Relaxed crystal structures

Sr6YMn(BO3)6 (P-1), relaxed in r2SCAN+U:
{"group": "P-1", "cell": {"a": 7.629, "b": 7.636, "c": 7.786, "alpha": 104.65, "beta": 105.67, "gamma": 105.36}, "sites": [["Sr", "2i", 0.1648, 0.2639, 0.6536], ["Sr", "2i", 0.2703, 0.6494, 0.1625], ["Sr", "2i", 0.3487, 0.8311, 0.7356], ["Y", "1a", 0, 0, 0], ["Mn", "1h", 0.5, 0.5, 0.5], ["B", "2i", 0.0518, 0.3743, 0.2978], ["B", "2i", 0.2968, 0.0498, 0.3782], ["B", "2i", 0.3793, 0.2985, 0.0398], ["O", "2i", 0.008, 0.819, 0.7219], ["O", "2i", 0.0679, 0.5523, 0.8009], ["O", "2i", 0.183, 0.2779, 0.985], ["O", "2i", 0.2015, 0.9302, 0.4528], ["O", "2i", 0.2345, 0.5003, 0.4315], ["O", "2i", 0.2786, 0.9899, 0.1892], ["O", "2i", 0.4284, 0.2346, 0.4993], ["O", "2i", 0.442, 0.1862, 0.9215], ["O", "2i", 0.4926, 0.5627, 0.7892]]}

Ba6YMn(BO3)6 (P-1), relaxed in r2SCAN+U:
{"group": "P-1", "cell": {"a": 7.963, "b": 7.982, "c": 8.139, "alpha": 105.35, "beta": 106.23, "gamma": 105.9}, "sites": [["Ba", "2i", 0.1667, 0.2634, 0.656], ["Ba", "2i", 0.2706, 0.6547, 0.1672], ["Ba", "2i", 0.3446, 0.8272, 0.7344], ["Y", "1a", 0, 0, 0], ["Mn", "1h", 0.5, 0.5, 0.5], ["B", "2i", 0.0607, 0.3693, 0.2981], ["B", "2i", 0.2985, 0.0595, 0.3718], ["B", "2i", 0.3728, 0.2977, 0.0467], ["O", "2i", 0.0006, 0.8193, 0.73], ["O", "2i", 0.0564, 0.5563, 0.7877], ["O", "2i", 0.1813, 0.2704, 0.9909], ["O", "2i", 0.216, 0.9422, 0.4464], ["O", "2i", 0.2405, 0.4912, 0.4282], ["O", "2i", 0.2716, 0.9983, 0.1871], ["O", "2i", 0.427, 0.2407, 0.4893], ["O", "2i", 0.4349, 0.1955, 0.9297], ["O", "2i", 0.5023, 0.5664, 0.7857]]}

Ca6MnSc(BO3)6 (P-1), relaxed in r2SCAN+U:
{"group": "P-1", "cell": {"a": 7.315, "b": 7.306, "c": 7.452, "alpha": 104.07, "beta": 105.44, "gamma": 105.11}, "sites": [["Ca", "2i", 0.1617, 0.2643, 0.6536], ["Ca", "2i", 0.2696, 0.6458, 0.154], ["Ca", "2i", 0.3507, 0.838, 0.737], ["Sc", "1a", 0, 0, 0], ["Mn", "1h", 0.5, 0.5, 0.5], ["B", "2i", 0.0434, 0.3752, 0.2892], ["B", "2i", 0.2872, 0.0408, 0.3792], ["B", "2i", 0.3812, 0.2922, 0.0345], ["O", "2i", 0.0184, 0.8266, 0.7364], ["O", "2i", 0.0755, 0.5433, 0.8133], ["O", "2i", 0.1771, 0.2661, 0.9783], ["O", "2i", 0.1863, 0.9223, 0.4612], ["O", "2i", 0.227, 0.5033, 0.4351], ["O", "2i", 0.2666, 0.9795, 0.1827], ["O", "2i", 0.4302, 0.2274, 0.5039], ["O", "2i", 0.4527, 0.1771, 0.9177], ["O", "2i", 0.4884, 0.5579, 0.7936]]}

Ca6MnAl(BO3)6 (P-1), relaxed in r2SCAN+U:
{"group": "P-1", "cell": {"a": 7.207, "b": 7.205, "c": 7.334, "alpha": 104.06, "beta": 105.06, "gamma": 105.07}, "sites": [["Ca", "2i", 0.1666, 0.2618, 0.6592], ["Ca", "2i", 0.265, 0.652, 0.1593], ["Ca", "2i", 0.3464, 0.8335, 0.7388], ["Al", "1a", 0, 0, 0], ["Mn", "1h", 0.5, 0.5, 0.5], ["B", "2i", 0.0406, 0.363, 0.2805], ["B", "2i", 0.2788, 0.0385, 0.3655], ["B", "2i", 0.3692, 0.2842, 0.0332], ["O", "2i", 0.018, 0.8433, 0.7543], ["O", "2i", 0.0847, 0.5523, 0.815], ["O", "2i", 0.161, 0.2498, 0.982], ["O", "2i", 0.1843, 0.9118, 0.4493], ["O", "2i", 0.2208, 0.4942, 0.4344], ["O", "2i", 0.2498, 0.982, 0.1639], ["O", "2i", 0.4313, 0.2214, 0.4951], ["O", "2i", 0.4437, 0.1765, 0.9076], ["O", "2i", 0.4972, 0.5595, 0.7975]]}

Sr6MnSc(BO3)6 (P-1), relaxed in r2SCAN+U:
{"group": "P-1", "cell": {"a": 7.556, "b": 7.569, "c": 7.694, "alpha": 104.69, "beta": 105.55, "gamma": 105.34}, "sites": [["Sr", "2i", 0.1658, 0.2615, 0.6551], ["Sr", "2i", 0.2666, 0.6516, 0.163], ["Sr", "2i", 0.3475, 0.8305, 0.7378], ["Sc", "1a", 0, 0, 0], ["Mn", "1h", 0.5, 0.5, 0.5], ["B", "2i", 0.0498, 0.3671, 0.2913], ["B", "2i", 0.2905, 0.048, 0.369], ["B", "2i", 0.3716, 0.2926, 0.0389], ["O", "2i", 0.0086, 0.8297, 0.7355], ["O", "2i", 0.0728, 0.556, 0.8019], ["O", "2i", 0.1717, 0.2644, 0.986], ["O", "2i", 0.2, 0.9248, 0.4461], ["O", "2i", 0.2308, 0.495, 0.4313], ["O", "2i", 0.2656, 0.9902, 0.1759], ["O", "2i", 0.4287, 0.231, 0.4934], ["O", "2i", 0.4384, 0.186, 0.9168], ["O", "2i", 0.4986, 0.563, 0.7915]]}

Ca6YMn(BO3)6 (P-1), relaxed in r2SCAN+U:
{"group": "P-1", "cell": {"a": 7.361, "b": 7.506, "c": 7.616, "alpha": 104.87, "beta": 105.13, "gamma": 104.92}, "sites": [["Ca", "2i", 0.1451, 0.2689, 0.6409], ["Ca", "2i", 0.2662, 0.6319, 0.1264], ["Ca", "2i", 0.3672, 0.8617, 0.736], ["Y", "1a", 0, 0, 0], ["Mn", "1h", 0.5, 0.5, 0.5], ["B", "2i", 0.0518, 0.394, 0.301], ["B", "2i", 0.2935, 0.0467, 0.3925], ["B", "2i", 0.3975, 0.304, 0.0402], ["O", "2i", 0.0327, 0.8036, 0.737], ["O", "2i", 0.0309, 0.5086, 0.8055], ["O", "2i", 0.1932, 0.2641, 0.962], ["O", "2i", 0.1933, 0.9618, 0.4926], ["O", "2i", 0.2278, 0.4986, 0.4619], ["O", "2i", 0.2633, 0.9602, 0.2003], ["O", "2i", 0.4438, 0.2311, 0.4907], ["O", "2i", 0.4868, 0.1821, 0.9618], ["O", "2i", 0.4924, 0.531, 0.7981]]}

Sr6LaMn(BO3)6 (P-1), relaxed in r2SCAN+U:
{"group": "P-1", "cell": {"a": 7.705, "b": 7.707, "c": 7.901, "alpha": 104.64, "beta": 105.88, "gamma": 105.34}, "sites": [["Sr", "2i", 0.1633, 0.2673, 0.6523], ["Sr", "2i", 0.2748, 0.6473, 0.1616], ["Sr", "2i", 0.3498, 0.8323, 0.7327], ["La", "1a", 0, 0, 0], ["Mn", "1h", 0.5, 0.5, 0.5], ["B", "2i", 0.0545, 0.3818, 0.3029], ["B", "2i", 0.3017, 0.0525, 0.3883], ["B", "2i", 0.3871, 0.3026, 0.0413], ["O", "2i", 0.0074, 0.8068, 0.7077], ["O", "2i", 0.0612, 0.5489, 0.8026], ["O", "2i", 0.1949, 0.2899, 0.9826], ["O", "2i", 0.2013, 0.9377, 0.4605], ["O", "2i", 0.2385, 0.5062, 0.4307], ["O", "2i", 0.2913, 0.989, 0.2048], ["O", "2i", 0.4264, 0.2391, 0.5052], ["O", "2i", 0.4465, 0.1846, 0.9281], ["O", "2i", 0.4873, 0.564, 0.7867]]}
